Relaxed structures: Fm-3m MgS(100) on Fm-3m ZrO2(110)

4 cells of MgS(100) on 3 of ZrO2(110), with [001] along [001]; the film is strained by +4.0% and −1.9% in the plane and −0.3% along its normal. The learned potential PET-MAD placed the film on the substrate, for up to three pairs of terminations. DFT then relaxed up to 6 Å on each side of the interface, with the rest of the substrate held and the rest of the film rigid, and the same atoms of each slab alone.

The interface (28 Mg, 66 O, 28 S and 33 Zr atoms), relaxed in r2SCAN+rVV10:
155
Lattice="0 5.0807 0 -10.7778 0 0 0 0 50.4" pbc="T T F"
O -8.981 1.227 7.133
O -5.389 1.227 7.133
O -1.796 1.227 7.133
O -8.982 3.863 7.132
O -5.389 3.863 7.132
O -1.797 3.863 7.132
Zr -7.184 5.079 7.396
Zr -3.592 5.079 7.396
Zr 0.001 5.079 7.396
Zr -8.98 2.539 8.787
Zr -5.387 2.539 8.787
Zr -1.795 2.539 8.787
O -7.184 1.272 8.969
O -3.592 1.272 8.969
O 0.001 1.272 8.969
O -10.776 3.796 8.968
O -7.184 3.796 8.968
O -3.591 3.796 8.968
Zr -7.186 0 10.836
Zr -3.593 0 10.836
Zr 0 0 10.836
O -8.981 1.271 10.763
O -5.388 1.271 10.763
O -1.796 1.271 10.763
O -8.981 3.819 10.763
O -5.389 3.819 10.763
O -1.796 3.819 10.763
O -7.185 1.27 12.551
O -3.593 1.27 12.551
O 0 1.27 12.551
Zr -8.982 2.54 12.551
Zr -5.389 2.54 12.551
Zr -1.796 2.54 12.551
O -7.185 3.811 12.551
O -3.593 3.811 12.551
O 0 3.811 12.551
Zr -7.185 0 14.348
Zr -3.593 0 14.348
Zr 0 0 14.348
O -8.982 1.27 14.348
O -5.389 1.27 14.348
O -1.796 1.27 14.348
O -8.982 3.811 14.348
O -5.389 3.811 14.348
O -1.796 3.811 14.348
O -7.185 1.27 16.144
O -3.593 1.27 16.144
O 0 1.27 16.144
Zr -8.982 2.54 16.144
Zr -5.389 2.54 16.144
Zr -1.796 2.54 16.144
O -7.185 3.811 16.144
O -3.593 3.811 16.144
O 0 3.811 16.144
Zr -7.185 0 17.94
Zr -3.593 0 17.94
Zr 0 0 17.94
O -8.982 1.27 17.94
O -5.389 1.27 17.94
O -1.796 1.27 17.94
O -8.982 3.811 17.94
O -5.389 3.811 17.94
O -1.796 3.811 17.94
O -7.185 1.27 19.737
O -3.593 1.27 19.737
O 0 1.27 19.737
Zr -8.982 2.54 19.737
Zr -5.389 2.54 19.737
Zr -1.796 2.54 19.737
O -7.185 3.811 19.737
O -3.593 3.811 19.737
O 0 3.811 19.737
O -1.838 1.295 21.41
O -5.46 4.058 21.369
Zr -7.125 0.067 21.464
Zr -10.754 5.078 21.542
Zr -3.666 5.065 21.526
O -9.084 1.419 21.607
O -1.798 3.862 21.561
O -8.826 3.959 21.604
O -5.252 1.502 21.682
Zr -1.83 2.518 23.16
O -10.649 3.539 23.219
O -3.766 3.656 23.208
O -7.119 1.034 23.339
O -0.409 0.945 23.376
Zr -8.869 2.463 23.436
O -3.415 1.085 23.554
Zr -5.251 2.216 23.817
O -7.022 3.495 23.76
O -9.112 0.938 24.743
O -1.778 3.569 24.86
Zr -0.085 4.779 25.007
Zr -7.453 4.941 25.107
O -5.533 0.653 25.239
Zr -3.394 4.822 25.156
O -9.12 3.55 25.401
O -4.415 3.131 25.596
O -1.601 0.752 25.827
Mg -9.243 3.177 27.502
S -9.004 0.687 27.627
Mg -4.132 3.044 27.598
S -6.655 3.333 27.607
S -3.896 0.565 27.783
Mg -1.347 0.866 27.779
S -1.006 3.35 27.752
Mg -6.418 0.784 27.971
S -3.858 3.198 30.247
Mg -9.192 0.699 30.262
S -1.097 0.746 30.316
S -9.169 3.243 30.309
Mg -6.563 3.287 30.319
Mg -1.042 3.29 30.262
S -6.495 0.739 30.379
Mg -3.761 0.657 30.361
S -9.199 0.712 32.899
Mg -6.505 0.712 32.899
S -3.81 0.712 32.899
Mg -1.116 0.712 32.899
Mg -9.199 3.253 32.899
S -6.505 3.253 32.899
Mg -3.81 3.253 32.899
S -1.116 3.253 32.899
Mg -9.199 0.712 35.481
S -6.505 0.712 35.481
Mg -3.81 0.712 35.481
S -1.116 0.712 35.481
S -9.199 3.253 35.481
Mg -6.505 3.253 35.481
S -3.81 3.253 35.481
Mg -1.116 3.253 35.481
S -9.199 0.712 38.064
Mg -6.505 0.712 38.064
S -3.81 0.712 38.064
Mg -1.116 0.712 38.064
Mg -9.199 3.253 38.064
S -6.505 3.253 38.064
Mg -3.81 3.253 38.064
S -1.116 3.253 38.064
S -6.506 0.71 40.616
S -1.117 0.71 40.616
S -9.2 3.251 40.616
S -3.811 3.251 40.616
Mg -9.193 0.711 40.692
Mg -3.804 0.711 40.692
Mg -6.498 3.251 40.692
Mg -1.109 3.251 40.692
Mg -6.503 0.711 43.111
Mg -1.114 0.711 43.111
Mg -9.198 3.251 43.111
Mg -3.809 3.251 43.111
S -9.198 0.71 43.294
S -3.809 0.71 43.294
S -6.503 3.25 43.294
S -1.115 3.25 43.294

The strained slab of Fm-3m MgS(100) alone (28 Mg and 28 S atoms), relaxed in r2SCAN+rVV10:
56
Lattice="0 5.0807 0 -10.7778 0 0 0 0 28.8" pbc="T T F"
S -9.216 0.718 6.573
S -3.827 0.718 6.573
S -6.521 3.258 6.573
S -1.132 3.258 6.573
Mg -6.522 0.718 6.76
Mg -1.133 0.718 6.76
Mg -9.217 3.259 6.76
Mg -3.828 3.259 6.76
Mg -9.216 0.719 9.188
Mg -3.827 0.719 9.188
Mg -6.521 3.26 9.188
Mg -1.132 3.26 9.188
S -6.521 0.719 9.253
S -1.133 0.719 9.253
S -9.216 3.26 9.253
S -3.827 3.26 9.253
S -9.216 0.722 11.818
Mg -6.522 0.722 11.818
S -3.828 0.722 11.818
Mg -1.133 0.722 11.818
Mg -9.216 3.262 11.818
S -6.522 3.262 11.818
Mg -3.828 3.262 11.818
S -1.133 3.262 11.818
Mg -9.216 0.722 14.4
S -6.522 0.722 14.4
Mg -3.828 0.722 14.4
S -1.133 0.722 14.4
S -9.216 3.262 14.4
Mg -6.522 3.262 14.4
S -3.828 3.262 14.4
Mg -1.133 3.262 14.4
S -9.216 0.722 16.982
Mg -6.522 0.722 16.982
S -3.828 0.722 16.982
Mg -1.133 0.722 16.982
Mg -9.216 3.262 16.982
S -6.522 3.262 16.982
Mg -3.828 3.262 16.982
S -1.133 3.262 16.982
S -6.523 0.72 19.535
S -1.134 0.72 19.535
S -9.217 3.26 19.535
S -3.828 3.26 19.535
Mg -9.21 0.721 19.611
Mg -3.821 0.721 19.611
Mg -6.516 3.261 19.611
Mg -1.127 3.261 19.611
Mg -6.521 0.721 22.03
Mg -1.132 0.721 22.03
Mg -9.215 3.261 22.03
Mg -3.826 3.261 22.03
S -9.215 0.72 22.213
S -3.826 0.72 22.213
S -6.521 3.26 22.213
S -1.132 3.26 22.213
